Relaxed structures from a DFT study of the etch step (*Ge)(*Si)SiCl2 + HCl(g) → (*Si)SiCl3 + *GeH (HCl breaking the Si-Ge back bond; once the site has reacted with 1 HCl) on Si0.5Ge0.5(100)-(2×1), with one Cl on each dimer atom

They can include metastable forms and reference structures, such as a clean host or a free molecule. Learned potentials proposed many of the starting structures, and made any amorphous part.

A slab (Cl10Ge28H18Si28), relaxed in r2SCAN+rVV10 with the first 32 atoms held:
84
Lattice="11.0667 0 0 0 11.0667 0 0 0 27.5" pbc="T T F"
H 3.596 0.844 6.008
H 9.13 0.837 6.005
H 4.705 1.918 6.013
H 10.255 1.961 6.027
H 0.814 3.578 6.035
H 6.37 3.603 6.013
H 1.926 4.693 6.019
H 7.489 4.716 6.039
H 9.122 6.337 6.039
H 3.593 6.367 6
H 4.722 7.495 6.027
H 10.248 7.492 6.04
H 0.82 9.111 6.042
H 6.348 9.117 6.04
H 1.931 10.231 6.012
H 7.464 10.232 6.009
Ge 2.767 0 6.954
Ge 8.3 0 6.954
Si 0 2.767 6.954
Ge 5.533 2.767 6.954
Ge 2.767 5.533 6.954
Si 8.3 5.533 6.954
Si 0 8.3 6.954
Si 5.533 8.3 6.954
Si 1.383 1.383 8.337
Ge 6.917 1.383 8.337
Si 4.15 4.15 8.337
Ge 9.683 4.15 8.337
Si 1.383 6.917 8.337
Si 6.917 6.917 8.337
Ge 4.15 9.683 8.337
Ge 9.683 9.683 8.337
Si 2.738 2.808 9.664
Si 0.042 5.522 9.695
Ge 5.535 5.534 9.728
Ge 2.758 8.276 9.741
Si 8.257 8.287 9.677
Si 5.535 11.058 9.708
Ge 0.005 0.041 9.753
Ge 8.329 2.745 9.779
Ge 4.129 1.408 11.009
Ge 9.645 6.885 11.005
Si 1.399 4.159 11.095
Si 6.939 4.161 11.074
Ge 6.866 9.629 11.12
Si 1.403 9.702 11.058
Si 9.716 1.4 11.203
Ge 4.162 6.919 11.231
Ge 5.556 2.796 12.421
Si 8.271 5.518 12.413
Ge 11.054 8.314 12.359
Si 2.775 11.065 12.369
Si 0.083 2.788 12.494
Ge 8.312 11.004 12.527
Ge 2.737 5.497 12.634
Si 5.527 8.303 12.66
Si 1.441 1.337 13.777
Ge 9.761 4.233 13.813
Si 9.732 9.623 13.842
Ge 6.824 1.293 13.871
Si 6.974 6.839 13.889
Si 4.058 9.768 13.874
Ge 4.232 4.101 14.005
Ge 1.292 7.002 13.954
Ge 8.084 2.986 15.027
H 6.984 4.102 15.003
Si 0.366 10.719 14.992
Si 4.996 0.426 15.146
Ge 3.257 2.173 15.136
Ge 8.818 7.791 15.1
Ge 2.104 9.021 15.096
Si 10.557 6.047 15.167
Si 5.613 5.553 15.35
Cl 4.261 7.028 15.919
Cl 10.89 0.216 16.877
Cl 8.513 2.597 17.088
Cl 11.016 5.532 17.088
Cl 8.251 8.34 17.111
Cl 5.504 10.982 17.057
Cl 2.684 2.664 17.155
Cl 6.197 5.009 17.238
Cl 2.268 8.918 17.282
H 2.728 6.804 18.474
Cl 2.907 5.847 19.314

A slab (Cl10Ge28H18Si28), relaxed in r2SCAN+rVV10 with the first 32 atoms held:
84
Lattice="11.0667 0 0 0 11.0667 0 0 0 27.5" pbc="T T F"
H 3.596 0.844 6.008
H 9.13 0.837 6.005
H 4.705 1.918 6.013
H 10.255 1.961 6.027
H 0.814 3.578 6.035
H 6.37 3.603 6.013
H 1.926 4.693 6.019
H 7.489 4.716 6.039
H 9.122 6.337 6.039
H 3.593 6.367 6
H 4.722 7.495 6.027
H 10.248 7.492 6.04
H 0.82 9.111 6.042
H 6.348 9.117 6.04
H 1.931 10.231 6.012
H 7.464 10.232 6.009
Ge 2.767 0 6.954
Ge 8.3 0 6.954
Si 0 2.767 6.954
Ge 5.533 2.767 6.954
Ge 2.767 5.533 6.954
Si 8.3 5.533 6.954
Si 0 8.3 6.954
Si 5.533 8.3 6.954
Si 1.383 1.383 8.337
Ge 6.917 1.383 8.337
Si 4.15 4.15 8.337
Ge 9.683 4.15 8.337
Si 1.383 6.917 8.337
Si 6.917 6.917 8.337
Ge 4.15 9.683 8.337
Ge 9.683 9.683 8.337
Si 2.738 2.809 9.664
Si 0.041 5.523 9.696
Ge 5.535 5.534 9.728
Ge 2.757 8.276 9.741
Si 8.256 8.287 9.677
Si 5.535 11.057 9.708
Ge 0.005 0.041 9.753
Ge 8.329 2.745 9.779
Ge 4.129 1.408 11.009
Ge 9.644 6.885 11.005
Si 1.398 4.159 11.095
Si 6.939 4.161 11.074
Ge 6.866 9.628 11.12
Si 1.403 9.702 11.058
Si 9.715 1.4 11.203
Ge 4.162 6.919 11.231
Si 2.774 -0.001 12.368
Ge 5.556 2.796 12.42
Si 8.27 5.519 12.414
Ge 11.053 8.315 12.36
Si 0.082 2.788 12.495
Ge 8.312 11.004 12.527
Ge 2.737 5.496 12.634
Si 5.525 8.303 12.66
Si 1.44 1.337 13.778
Ge 9.76 4.233 13.814
Si 9.731 9.624 13.843
Ge 6.823 1.293 13.872
Si 6.972 6.839 13.891
Si 4.057 9.769 13.873
Ge 4.232 4.1 14.004
Ge 1.292 7.002 13.954
Ge 8.083 2.986 15.028
H 6.981 4.103 15.006
Si 0.366 10.718 14.993
Si 4.994 0.427 15.146
Ge 3.256 2.173 15.136
Ge 8.816 7.791 15.102
Ge 2.104 9.021 15.095
Si 10.556 6.048 15.167
Si 5.611 5.551 15.352
Cl 4.256 7.023 15.92
Cl 10.893 0.211 16.88
Cl 8.515 2.596 17.088
Cl 11.018 5.535 17.088
Cl 8.25 8.341 17.113
Cl 5.503 10.982 17.057
Cl 2.685 2.668 17.155
Cl 6.193 5.007 17.241
Cl 2.272 8.92 17.281
H 2.746 6.837 18.497
Cl 2.928 5.885 19.344
